Relaxed point defects in Cr3GeN (P-421m)

Each is one defect in a periodic cell, named by the atoms that it adds and removes. Nearby atoms may have rearranged, and its site needn't be the most stable one. Unless it was free, the lattice is the bulk crystal's, which may come from another functional.

One N vacancy (Cr48Ge16N15, net moment 3 μB), relaxed in PBEsol:
79
Lattice="-10.4739 0 0 5.237 5.237 7.883 0 20.9478 15.7659" pbc="T T T"
Cr -1.022 1.411 1.685
Cr -6.331 1.524 1.662
N -7.89 2.57 1.988
N -2.57 2.584 1.954
Ge -5.24 2.616 3.714
Ge -0.012 2.594 3.717
Cr -2.627 2.634 3.933
Cr -5.237 5.237 3.945
Cr 0 5.237 3.944
Ge -7.851 5.224 4.15
Ge -2.623 5.25 4.15
Cr -6.308 6.77 5.604
Cr -1.073 6.781 5.608
N -5.237 5.237 5.939
N 0 5.237 5.912
Cr 3.692 4.145 6.211
Cr -1.544 4.164 6.216
Cr -3.692 6.329 6.211
Cr 1.544 6.31 6.216
Ge -5.222 7.844 7.677
Ge 0.013 7.86 7.675
Cr 0 5.237 7.88
Cr 2.617 7.836 7.876
Cr -2.603 7.864 7.892
Cr -5.237 10.474 7.887
Ge -7.853 10.47 8.11
Ge -2.621 10.477 8.11
Cr -4.148 8.93 9.559
Cr 1.12 8.941 9.564
Cr -6.326 12.018 9.559
Cr -1.12 12.007 9.564
N -5.237 10.474 9.856
N 0 10.474 9.854
Cr -1.533 9.354 10.144
Cr 1.533 11.594 10.144
Cr 3.713 9.38 10.163
Cr -3.713 11.568 10.163
Ge -5.225 13.117 11.6
Ge 0.004 13.094 11.597
Cr -7.836 13.091 11.831
Cr -2.61 13.077 11.816
Ge -7.844 15.726 12.03
Ge -2.63 15.696 12.03
Cr -4.145 14.166 13.497
Cr 1.086 14.18 13.484
Cr -1.086 17.241 13.484
Cr -6.329 17.256 13.497
N -2.606 13.085 13.788
N 2.626 13.105 13.803
N -5.237 15.711 13.768
N 0 15.711 13.795
N -2.626 18.317 13.803
Cr -1.531 14.625 14.106
Cr 3.703 14.64 14.103
Cr -3.703 16.782 14.103
Cr 1.531 16.797 14.106
Ge -5.25 18.325 15.558
Ge -0.015 18.34 15.56
Cr -5.237 15.711 15.763
Cr -7.854 18.349 15.759
Cr -2.634 18.321 15.775
Cr 0 20.948 15.826
Ge -2.594 20.936 15.991
Ge -7.88 20.96 15.991
Cr -4.143 19.424 17.428
Cr 1.022 19.536 17.451
N 2.57 18.363 17.719
N -5.237 20.948 17.734
N -2.584 18.377 17.754
Cr -1.411 19.925 18.022
Cr 3.693 19.859 18.031
Cr -3.693 22.036 18.031
Cr 1.411 21.97 18.022
Cr 0 20.948 19.647
Cr -5.237 20.948 19.703
Cr 2.599 23.568 19.714
Cr 1.073 24.64 21.374
Cr -4.166 24.651 21.37
N -2.631 23.574 21.671
